Relaxed crystal structures

SiC (F-43m), relaxed in HSEsol:
{"group": "F-43m", "cell": {"a": 4.334}, "sites": [["Si", "4a", 0, 0, 0], ["C", "4c", 0.25, 0.25, 0.25]]}
